Relaxed point defects in Sr4Bi2S7 (R-3m)

Each is one defect in a periodic cell, named by the atoms that it adds and removes. Nearby atoms may have rearranged, and its site needn't be the most stable one. Unless it was free, the lattice is the bulk crystal's, which may come from another functional.

One S vacancy (Bi14S48Sr28), relaxed in HSE06+D3(BJ):
90
Lattice="8.2305 7.1278 0 -18.5186 -3.5639 0 4.1153 -2.3759 22.7058" pbc="T T T"
S -12.348 -0.002 0.01
S -8.228 0.003 0.006
S -4.116 -0.001 0.006
S 0 0.002 0.008
S -6.169 3.565 0.01
S -2.06 3.568 0.01
S 2.055 3.567 0.005
Sr -16.457 -2.371 1.752
Sr -12.346 -2.375 1.77
Sr -10.288 1.185 1.752
Sr -6.166 1.187 1.76
Sr -2.062 1.191 1.752
Sr 4.109 4.749 1.759
Sr -0.001 4.76 1.759
S -14.409 -1.189 3.514
S -10.286 -1.181 3.514
S -6.173 -1.187 3.51
S -8.222 2.376 3.491
S -4.111 2.373 3.516
S -0.002 2.385 3.491
S 6.166 5.935 3.491
Sr 0 0 5.196
Sr -12.347 0.009 5.264
Sr -8.227 0.015 5.263
Sr -4.106 -0.009 5.264
Sr -6.179 3.559 5.265
Sr -2.048 3.563 5.266
Sr 2.044 3.562 5.264
S -12.345 -2.377 6.945
S -8.229 -2.358 6.974
S -6.161 1.184 6.98
S -1.997 1.153 6.985
S 1.996 1.155 6.984
S -10.288 1.258 6.983
S 4.104 4.742 6.977
Bi -10.263 -1.233 8.792
Bi -6.174 -1.193 8.764
Bi -1.934 -1.109 8.8
Bi 0.01 2.214 8.8
Bi -8.36 2.439 8.797
Bi -4.16 2.373 8.793
Bi 4.14 2.415 8.793
S -14.434 -3.575 10.075
S -8.24 0.023 10.07
S -4.088 -0.009 10.07
S -2.033 3.537 10.075
S 2.04 3.538 10.069
S 6.181 3.594 10.075
S -12.346 -2.377 12.591
S -8.228 -2.377 12.599
S -4.118 -2.376 12.6
S -6.174 1.184 12.599
S -2.02 1.164 12.578
S 2.02 1.165 12.578
S 8.23 4.794 12.578
Bi -10.282 -1.201 13.916
Bi -6.174 -1.189 13.933
Bi -2.051 -1.181 13.921
Bi 2.046 -1.188 13.921
Bi -4.129 2.373 13.915
Bi 0.004 2.364 13.921
Bi 4.121 2.386 13.916
S -10.294 -3.539 15.735
S -8.241 -0.006 15.749
S -4.117 0.015 15.748
S 4.137 -0.005 15.736
S 6.155 3.549 15.736
S 2.069 3.56 15.749
S 0 0.001 15.753
Sr -8.227 -2.377 17.471
Sr -4.115 -2.37 17.471
Sr -0.008 -2.38 17.47
Sr -6.177 1.188 17.472
Sr -2.059 1.199 17.469
Sr 2.066 1.185 17.469
Sr 6.172 1.189 17.476
S -12.348 -4.75 19.22
S -6.173 -1.187 19.22
S -2.058 -1.183 19.215
S 2.055 -1.189 19.217
S 0.003 2.376 19.216
S 4.115 2.379 19.219
S 8.232 2.376 19.219
Sr -10.287 -3.564 20.969
Sr -6.173 -3.562 20.968
Sr -4.114 0.003 20.969
Sr 0 0.002 20.967
Sr 4.112 0.002 20.969
Sr 6.173 3.566 20.966
Sr 10.288 3.563 20.968
